Relaxed structures from a DFT study of one added water molecule (whole or as two hydroxyls) in amorphous In-Ga-Zn oxide (In:Ga:Zn = 4:2:3)

They can include metastable forms and reference structures, such as a clean host or a free molecule. Learned potentials proposed many of the starting structures, and made any amorphous part.

A periodic cell (Ga16H2In32O97Zn24), relaxed in r2SCAN:
171
Lattice="13.0016 0 0 0 13.0016 0 0 0 13.0016" pbc="T T T"
In 5.178 1.888 0.081
O 7.85 8.696 0.248
In 7.472 10.732 0.309
O 9.655 6.292 0.631
O 1.438 12.6 0.613
O 3.275 2.45 0.681
O 12.312 1.704 0.77
O 4.551 7.932 0.829
Ga 2.18 3.877 0.932
Zn 9.505 4.372 0.925
O 11.117 11.922 0.944
O 5.665 5.109 1.049
O 2.822 5.558 1.083
Ga 4.181 9.703 1.231
Zn 1.471 6.98 1.36
O 12.571 7.128 1.359
Zn 12.675 12.902 1.445
O 10.603 9.326 1.461
O 5.634 10.801 1.455
O 6.017 1.069 1.732
Ga 4.355 6.329 1.741
In 8.86 7.766 1.893
In 8.041 1.097 2.002
O 8.159 11.792 2.015
Ga 12.489 2.975 2.076
O 8.319 3.339 2.248
O 11.051 4.128 2.164
O 2.789 10.31 2.221
Zn 5.112 12.491 2.314
O 1.114 3.721 2.405
Ga 11.946 8.438 2.43
Zn 9.928 11.045 2.445
Zn 2.087 12.075 2.385
In 6.68 4.586 2.887
O 2.54 7.517 2.908
O 7.588 6.522 2.963
O 3.437 0.182 3.112
O 0.331 12.389 3.334
O 9.521 0.968 3.402
Zn 11.22 5.679 3.398
O 10.634 7.528 3.4
O 8.64 9.402 3.354
O 0.018 9.538 3.393
O 4.903 6.155 3.476
Zn 1.974 9.211 3.616
Zn 3.904 1.996 3.781
O 12.265 2.386 3.849
In 10.042 2.971 3.786
O 5.465 3.112 3.876
In 7.207 10.817 3.878
O 5.683 12.162 4.149
Ga 12.479 11.034 4.315
O 10.661 11.214 4.27
O 12.888 5.69 4.371
Zn 0.549 0.951 4.532
In 0.93 3.927 4.587
O 9.921 4.855 4.643
In 6.456 7.192 4.582
O 2.108 2.214 4.671
In 3.164 6.7 4.705
O 6.156 9.256 4.772
In 9.789 8.686 4.953
In 3.703 12.261 5.081
O 6.967 4.867 5.179
O 3.003 10.272 5.16
In 9.919 0.007 5.28
O 2.734 4.817 5.298
O 7.978 12.084 5.497
O 4.518 1.169 5.626
Ga 5.953 3.332 5.648
O 1.517 8.117 5.584
Zn 6.379 0.28 5.703
O 10.032 2.156 5.777
Ga 8.653 5.319 5.845
O 8.389 7.219 5.807
O 1.848 0.005 6.036
O 12.1 0.363 5.978
O 4.778 7.292 6.013
In 12.903 6.783 6.073
O 12.928 10.691 6.125
O 11.422 8.174 6.216
In 4.798 9.499 6.338
O 0.002 3.316 6.545
Ga 1.791 9.726 6.505
O 6.988 2.006 6.569
Ga 11.695 2.09 6.649
In 2.799 1.833 6.669
O 9.34 9.818 6.712
O 4.963 11.612 6.82
O 4.897 3.61 7.133
Zn 3.272 4.744 7.13
Ga 0.483 12.316 7.083
O 1.316 5.944 7.355
Zn 8.436 11.443 7.353
O 9.431 0.099 7.516
O 8.942 4.492 7.452
In 8.838 2.342 7.572
In 11.445 9.624 7.65
In 8.181 8.281 7.67
O 3.125 8.985 7.739
H 10.905 5.172 7.752
O 11.747 5.654 7.894
Zn 5.396 6.984 7.883
O 6.156 8.994 7.915
O 1.611 10.973 7.921
O 2.248 3.198 8.172
O 3.726 0.958 8.442
O 10.874 2.233 8.363
In 0.464 4.297 8.406
O 7.168 6.619 8.38
Ga 4.741 12.443 8.43
O 12.962 0.22 8.575
O 3.913 6.013 8.573
In 5.648 2.334 8.654
In 2.106 7.271 8.674
O 9.896 8.385 8.937
O 6.266 0.311 9.029
In 10.874 0.2 9.101
O 12.937 8.283 9.094
O 11.11 11.043 9.114
O 8.019 10.699 9.218
Ga 2.61 10.264 9.32
H 11.633 2.903 9.413
O 7.632 2.983 9.419
In 8.038 5.11 9.381
In 11.31 6.97 9.588
O 4.304 11.082 9.664
Zn 2.774 2.053 9.785
In 6.114 9.858 9.824
O 12.271 3.431 10.047
O 1.779 5.362 9.99
O 4.329 3.232 10.123
Ga 3.61 4.917 10.071
O 9.852 5.614 10.062
O 2.524 8.594 10.224
Zn 7.576 12.475 10.178
In 9.777 9.959 10.311
Zn 0.598 12.63 10.294
O 9.146 0.552 10.451
O 1.42 10.954 10.675
O 1.55 1.273 11.009
O 5.654 8.32 11.042
O 11.844 0.443 11.134
Zn 10.916 4.567 11.21
In 0.46 8.867 11.173
In 8.311 2.371 11.403
O 7.253 5.721 11.357
O 12.138 6.117 11.377
O 11.187 8.78 11.55
O 6.567 11.303 11.481
O 4.321 5.724 11.558
In 12.85 2.262 11.789
Zn 1.008 5.666 11.761
In 3.736 7.85 11.843
Zn 4.62 11.582 11.759
Zn 7.141 7.494 12.005
O 4.242 0.374 12.066
O 6.467 3.126 12.129
O 9.564 10.951 12.12
Ga 5.88 4.899 12.232
O 9.939 3.35 12.251
In 10.193 0.024 12.368
O 1.651 7.438 12.37
O 3.551 10.122 12.494
O 0.91 3.911 12.567
Zn 2.489 0.912 12.714
Zn 1.762 10.925 12.705
Zn 11.254 7.003 12.878
O 0.082 9.994 12.916
O 8.476 0.957 12.991
Ga 11.243 10.19 12.964

A periodic cell (Ga16H2In32O97Zn24), relaxed in HSE06:
171
Lattice="13.0016 0 0 0 13.0016 0 0 0 13.0016" pbc="T T T"
In 5.174 1.882 0.1
O 7.832 8.691 0.277
In 7.454 10.715 0.32
O 1.449 12.6 0.611
O 3.276 2.464 0.663
O 9.662 6.307 0.659
O 12.34 1.72 0.766
O 4.523 7.933 0.822
Ga 2.172 3.88 0.933
Zn 9.504 4.381 0.925
O 11.12 11.928 0.916
O 5.677 5.119 1.052
O 2.823 5.555 1.087
Ga 4.157 9.705 1.218
Zn 1.482 6.992 1.35
O 12.582 7.16 1.359
O 5.597 10.821 1.391
Zn 12.678 12.905 1.431
O 10.602 9.338 1.466
O 6.035 1.068 1.73
Ga 4.358 6.326 1.731
In 8.855 7.77 1.905
In 8.049 1.113 1.988
O 8.147 11.769 2.015
Ga 12.493 2.981 2.08
O 8.306 3.351 2.25
O 11.047 4.119 2.172
O 2.786 10.31 2.226
Zn 5.144 12.484 2.331
O 1.118 3.717 2.412
Ga 11.938 8.448 2.436
Zn 9.934 11.059 2.436
Zn 2.097 12.085 2.384
In 6.68 4.592 2.893
O 2.531 7.517 2.92
O 7.582 6.532 2.974
O 3.458 0.167 3.131
O 0.34 12.397 3.329
O 9.485 0.993 3.413
Zn 11.212 5.67 3.418
O 10.638 7.525 3.402
O 8.663 9.392 3.389
O 0.002 9.549 3.404
O 4.904 6.172 3.466
Zn 1.962 9.212 3.615
Zn 3.903 1.989 3.801
O 12.264 2.392 3.847
In 10.041 2.973 3.785
O 5.46 3.122 3.882
In 7.251 10.813 3.925
O 10.674 11.286 4.248
O 5.707 12.134 4.16
Ga 12.477 11.053 4.317
O 12.872 5.675 4.4
Zn 0.545 0.955 4.535
In 0.929 3.928 4.597
O 9.896 4.843 4.64
In 6.453 7.199 4.577
O 2.106 2.222 4.696
In 3.177 6.703 4.694
O 6.18 9.256 4.791
In 9.783 8.625 4.973
In 3.722 12.25 5.085
O 6.96 4.865 5.174
O 3.028 10.27 5.169
In 9.923 0.028 5.276
O 2.709 4.85 5.311
O 8.002 12.086 5.507
O 4.519 1.153 5.631
Ga 5.966 3.324 5.648
O 1.526 8.126 5.583
Zn 6.391 0.275 5.705
O 10.037 2.157 5.776
Ga 8.639 5.302 5.849
O 8.382 7.2 5.826
O 12.112 0.379 5.979
O 4.783 7.301 5.998
O 1.86 12.992 6.04
In 12.925 6.8 6.066
O 12.921 10.697 6.124
O 11.433 8.167 6.224
In 4.813 9.499 6.343
O 12.986 3.332 6.548
Ga 1.813 9.726 6.503
O 7.004 2.003 6.556
In 2.802 1.804 6.671
Ga 11.693 2.094 6.654
O 9.339 9.785 6.706
O 4.967 11.605 6.829
O 4.914 3.592 7.133
Zn 3.283 4.719 7.128
Ga 0.485 12.307 7.075
O 1.298 5.972 7.372
Zn 8.477 11.429 7.356
O 9.441 0.104 7.512
O 8.909 4.474 7.452
In 8.842 2.341 7.568
In 8.178 8.268 7.681
O 3.136 8.979 7.737
In 11.441 9.613 7.65
H 10.916 5.179 7.791
O 11.753 5.659 7.925
Zn 5.401 6.977 7.867
O 6.164 8.989 7.92
O 1.616 10.958 7.913
O 2.236 3.188 8.142
O 3.723 0.952 8.44
O 10.869 2.229 8.361
In 0.468 4.307 8.392
O 7.168 6.616 8.394
Ga 4.741 12.443 8.432
O 12.946 0.192 8.568
O 3.916 6.005 8.562
In 5.649 2.336 8.661
In 2.13 7.269 8.67
O 9.886 8.386 8.941
O 6.255 0.322 9.032
In 10.87 0.206 9.096
O 12.913 8.299 9.109
O 11.078 11.044 9.083
O 8.014 10.688 9.222
Ga 2.611 10.262 9.318
H 11.653 2.898 9.422
O 7.625 2.987 9.427
In 8.031 5.107 9.385
In 11.301 6.981 9.598
O 4.309 11.076 9.657
Zn 2.768 2.061 9.766
In 6.11 9.857 9.82
O 12.284 3.422 10.044
O 1.79 5.352 9.978
O 9.846 5.618 10.03
O 4.323 3.238 10.098
Ga 3.619 4.924 10.069
O 2.52 8.587 10.211
Zn 7.57 12.467 10.17
In 9.783 9.962 10.301
Zn 0.592 12.633 10.289
O 9.136 0.553 10.452
O 1.416 10.951 10.659
O 1.551 1.276 11.004
O 5.642 8.338 11.048
O 11.832 0.459 11.129
Zn 10.903 4.562 11.172
In 0.455 8.867 11.16
In 8.303 2.371 11.409
O 7.245 5.721 11.36
O 12.12 6.116 11.374
O 11.175 8.782 11.542
O 6.578 11.285 11.483
O 4.332 5.728 11.552
Zn 0.993 5.661 11.736
In 12.863 2.259 11.789
In 3.726 7.854 11.837
Zn 4.638 11.568 11.785
Zn 7.117 7.499 12.013
O 4.259 0.361 12.1
O 6.45 3.112 12.133
O 9.569 10.944 12.105
O 9.902 3.383 12.233
Ga 5.883 4.892 12.236
In 10.185 0.006 12.345
O 1.648 7.436 12.347
O 3.53 10.113 12.484
O 0.906 3.911 12.567
Zn 2.5 0.912 12.705
Zn 1.745 10.929 12.691
Zn 11.26 7.004 12.889
O 0.068 9.995 12.881
O 8.508 0.971 12.995
Ga 11.234 10.182 12.956

A periodic cell (Ga16H2In32O97Zn24), relaxed in r2SCAN:
171
Lattice="13.0016 0 0 0 13.0016 0 0 0 13.0016" pbc="T T T"
In 5.183 1.889 0.193
O 7.87 8.661 0.198
In 7.538 10.72 0.261
Zn 9.653 4.284 0.63
O 9.697 6.242 0.616
O 1.441 12.576 0.575
O 12.391 1.72 0.778
O 3.279 2.422 0.787
O 4.541 7.909 0.853
O 11.154 11.918 0.914
Ga 2.26 3.906 1.034
O 5.801 5.066 1.028
O 2.933 5.558 1.25
Ga 4.252 9.698 1.178
O 12.577 7.119 1.329
Zn 1.5 6.909 1.423
O 5.702 10.782 1.412
Zn 12.693 12.908 1.432
O 10.636 9.349 1.506
Ga 4.541 6.272 1.709
O 6.04 1.019 1.798
In 8.878 7.753 1.854
In 8.074 1.014 1.976
Ga 12.587 3.02 2.047
O 8.403 3.233 2.043
O 11.08 4.071 2.026
O 8.185 11.756 2.015
O 2.924 10.343 2.24
Zn 2.083 12.068 2.321
Zn 5.102 12.429 2.295
Ga 11.966 8.399 2.442
O 1.162 3.8 2.497
Zn 9.954 11.036 2.455
In 6.923 4.523 2.829
O 7.486 6.575 2.854
O 3.418 0.172 3.079
O 2.078 7.471 3.224
Zn 11.088 5.636 3.252
O 0.351 12.39 3.336
O 9.559 0.905 3.383
O 10.614 7.502 3.383
O 8.642 9.366 3.351
O 0.011 9.525 3.437
O 4.786 6.252 3.508
Zn 1.984 9.314 3.532
Zn 3.952 1.963 3.723
In 10.098 2.888 3.68
O 12.304 2.398 3.822
O 5.49 3.129 3.789
In 7.196 10.754 3.852
O 5.617 12.026 4.123
O 9.618 4.779 4.299
Ga 12.486 11.038 4.333
O 10.671 11.222 4.282
O 12.642 5.587 4.415
Zn 0.575 0.972 4.529
In 6.438 7.143 4.579
O 2.154 2.343 4.722
In 0.84 3.942 4.656
In 3.154 6.715 4.774
O 6.126 9.21 4.765
O 6.941 4.906 5.042
In 9.773 8.669 4.959
In 3.645 12.18 5.019
O 2.878 10.171 5.169
In 9.907 12.993 5.275
O 4.508 1.081 5.516
O 7.961 12.041 5.473
Ga 6.032 3.332 5.551
Zn 6.32 0.165 5.672
O 10.033 2.186 5.76
O 2.196 5.202 5.782
Ga 8.688 5.279 5.784
O 8.377 7.176 5.816
O 1.833 0.023 5.981
O 12.1 0.411 5.984
In 12.783 6.753 6.038
O 4.764 7.271 6.053
O 11.458 8.29 6.146
O 12.95 10.729 6.141
O 1.495 7.921 6.386
In 4.805 9.49 6.354
O 6.919 1.913 6.483
H 11.219 4.664 6.453
In 2.899 1.781 6.635
O 12.773 3.46 6.634
Ga 1.774 9.765 6.637
O 10.712 5.46 6.72
O 9.331 9.787 6.733
Ga 11.627 2.063 6.757
O 4.92 11.612 6.776
O 4.889 3.536 6.988
Ga 0.476 12.361 7.081
Zn 3.392 4.684 7.162
O 8.353 4.315 7.306
Zn 8.454 11.412 7.35
O 9.442 0.087 7.472
In 8.734 2.242 7.506
H 10.457 5.288 7.687
In 8.221 8.249 7.698
In 11.486 9.643 7.688
O 3.237 9.139 7.847
Zn 5.396 7.057 7.944
O 6.195 9.003 7.89
O 1.612 11.071 7.966
O 2.301 3.164 8.091
O 0.083 6.114 8.053
O 3.793 0.961 8.434
O 10.695 2.307 8.445
Ga 4.768 12.407 8.417
O 12.931 0.344 8.529
In 0.548 4.128 8.534
O 3.821 6.105 8.488
In 1.92 7.33 8.514
In 5.686 2.304 8.57
O 7.151 6.697 8.564
O 6.325 0.263 8.949
O 9.949 8.28 8.962
In 10.857 0.223 9.126
O 12.85 8.571 9.09
O 11.032 11.092 9.104
O 8.041 10.627 9.219
In 8.055 5.065 9.319
O 10.148 5.319 9.27
O 7.604 2.929 9.423
In 11.504 6.894 9.415
Ga 2.6 10.293 9.379
O 4.354 11.085 9.678
Zn 2.872 2.096 9.787
In 6.118 9.827 9.817
O 4.399 3.32 9.973
Ga 3.683 5.01 10.039
O 1.871 5.364 9.954
Zn 10.701 3.649 10.075
O 12.578 3.586 10.229
O 2.366 8.565 10.217
Zn 7.582 12.399 10.156
Zn 0.655 12.773 10.238
In 9.797 9.909 10.324
O 9.13 0.495 10.428
O 1.623 11.228 10.673
O 1.63 1.379 11.015
O 5.634 8.269 11.013
O 11.874 0.513 11.121
O 7.401 5.668 11.333
O 12.384 6.58 11.269
In 0.377 8.59 11.277
In 8.219 2.264 11.38
O 6.561 11.274 11.463
O 4.432 5.721 11.551
O 11.062 8.826 11.648
Zn 1.006 5.574 11.703
Zn 4.612 11.599 11.724
In 12.914 2.34 11.824
O 9.892 3.386 11.843
In 3.714 7.852 11.826
Zn 7.158 7.474 11.934
O 4.283 0.388 12.123
O 6.418 3.072 12.112
O 9.515 10.98 12.124
Ga 5.98 4.87 12.192
In 10.229 0.001 12.321
O 1.765 7.323 12.465
O 3.578 10.094 12.467
Zn 1.758 10.922 12.591
Zn 2.509 0.907 12.715
O 0.957 3.964 12.724
Zn 11.251 6.937 12.806
O 0.112 9.954 12.84
O 8.511 0.914 12.975
Ga 11.258 10.181 12.978

A periodic cell (Ga16H2In32O97Zn24), relaxed in HSE06:
171
Lattice="13.0016 0 0 0 13.0016 0 0 0 13.0016" pbc="T T T"
In 5.178 1.882 0.19
O 7.851 8.659 0.227
In 7.519 10.706 0.268
Zn 9.646 4.302 0.646
O 9.698 6.259 0.631
O 1.453 12.573 0.578
O 12.415 1.735 0.779
O 3.283 2.44 0.755
O 4.523 7.915 0.841
O 11.157 11.921 0.885
Ga 2.25 3.905 1.036
O 5.812 5.084 1.014
Ga 4.231 9.705 1.165
O 2.928 5.553 1.258
O 12.595 7.168 1.318
Zn 1.512 6.926 1.42
O 5.673 10.796 1.373
Zn 12.698 12.91 1.411
O 10.639 9.365 1.509
Ga 4.54 6.275 1.681
O 6.057 1.022 1.778
In 8.875 7.753 1.863
In 8.079 1.031 1.962
O 11.079 4.074 2.042
O 8.174 11.746 2.008
Ga 12.584 3.026 2.056
O 8.385 3.255 2.064
O 2.907 10.337 2.23
Zn 2.095 12.077 2.324
Zn 5.133 12.432 2.31
Ga 11.959 8.415 2.448
Zn 9.956 11.053 2.443
O 1.169 3.781 2.51
In 6.892 4.529 2.831
O 7.508 6.566 2.873
O 3.437 0.157 3.105
O 2.125 7.478 3.227
Zn 11.103 5.634 3.291
O 0.356 12.395 3.33
O 9.522 0.934 3.393
O 10.62 7.503 3.38
O 8.653 9.358 3.377
O 0.007 9.532 3.443
O 4.825 6.237 3.475
Zn 1.986 9.316 3.542
In 10.092 2.896 3.685
Zn 3.935 1.957 3.764
O 12.295 2.415 3.828
O 5.471 3.134 3.805
In 7.229 10.754 3.891
O 5.641 12.016 4.134
O 9.654 4.771 4.339
Ga 12.485 11.051 4.329
O 10.682 11.282 4.257
O 12.671 5.602 4.445
Zn 0.558 0.968 4.534
In 6.45 7.153 4.567
In 0.838 3.938 4.669
In 3.198 6.662 4.729
O 2.125 2.326 4.755
O 6.142 9.21 4.779
O 6.949 4.89 5.034
In 9.764 8.622 4.971
In 3.664 12.171 5.03
O 2.885 10.173 5.178
In 9.907 0.008 5.268
O 4.496 1.074 5.543
O 7.982 12.04 5.478
Ga 6.042 3.325 5.557
Zn 6.332 0.166 5.673
O 2.244 5.179 5.747
O 10.037 2.174 5.762
Ga 8.679 5.266 5.787
O 8.371 7.16 5.821
O 12.113 0.426 5.983
O 4.769 7.268 6.019
O 1.845 12.991 6.001
In 12.78 6.759 6.068
O 12.931 10.73 6.135
O 11.45 8.284 6.152
O 1.47 7.927 6.435
In 4.816 9.483 6.358
O 6.939 1.909 6.466
H 11.237 4.67 6.493
Ga 1.785 9.759 6.641
In 2.874 1.74 6.651
O 12.763 3.467 6.654
O 10.727 5.462 6.748
O 9.322 9.755 6.728
Ga 11.625 2.065 6.764
O 4.927 11.604 6.78
O 4.934 3.547 7.012
Ga 0.464 12.343 7.076
Zn 3.4 4.652 7.161
O 8.371 4.304 7.31
Zn 8.49 11.398 7.351
O 9.453 0.088 7.466
In 8.739 2.24 7.5
H 10.455 5.292 7.702
In 8.212 8.232 7.699
In 11.476 9.633 7.689
O 3.255 9.146 7.839
Zn 5.392 7.036 7.914
O 6.199 8.984 7.893
O 1.574 11.033 7.972
O 2.29 3.152 8.074
O 0.096 6.116 8.072
O 3.793 0.957 8.438
O 10.686 2.296 8.445
Ga 4.777 12.412 8.413
O 12.906 0.315 8.523
In 0.552 4.132 8.541
O 3.807 6.101 8.477
O 7.147 6.667 8.532
In 1.932 7.328 8.507
In 5.69 2.31 8.579
O 6.319 0.281 8.951
O 9.919 8.269 8.97
In 10.845 0.221 9.126
O 12.794 8.571 9.107
O 10.993 11.085 9.081
O 8.031 10.618 9.223
In 8.056 5.063 9.317
O 10.14 5.324 9.283
O 7.601 2.937 9.426
In 11.484 6.896 9.423
Ga 2.604 10.302 9.372
O 4.373 11.079 9.659
Zn 2.876 2.102 9.782
In 6.116 9.822 9.807
O 4.398 3.328 9.96
Ga 3.688 5.017 10.036
O 1.878 5.346 9.953
Zn 10.704 3.654 10.08
O 12.58 3.571 10.222
O 2.339 8.572 10.194
Zn 7.575 12.392 10.152
Zn 0.654 12.798 10.232
In 9.792 9.901 10.316
O 9.119 0.498 10.432
O 1.695 11.299 10.657
O 1.625 1.403 11.018
O 5.625 8.284 11.012
O 11.858 0.531 11.117
O 7.384 5.676 11.319
O 12.376 6.582 11.264
In 0.363 8.56 11.262
In 8.221 2.274 11.381
O 4.438 5.728 11.54
O 6.566 11.259 11.464
Zn 1.003 5.572 11.693
O 11.016 8.805 11.655
Zn 4.616 11.589 11.718
In 12.918 2.349 11.828
O 9.862 3.417 11.837
In 3.707 7.868 11.816
Zn 7.137 7.479 11.946
O 4.292 0.377 12.138
O 6.411 3.062 12.113
O 9.512 10.976 12.109
Ga 5.98 4.862 12.181
In 10.222 12.989 12.303
O 1.772 7.326 12.444
O 3.563 10.083 12.453
Zn 1.745 10.932 12.562
Zn 2.515 0.904 12.704
O 0.942 3.974 12.736
O 0.084 9.977 12.743
Zn 11.245 6.965 12.813
O 8.555 0.949 12.981
Ga 11.237 10.175 12.96
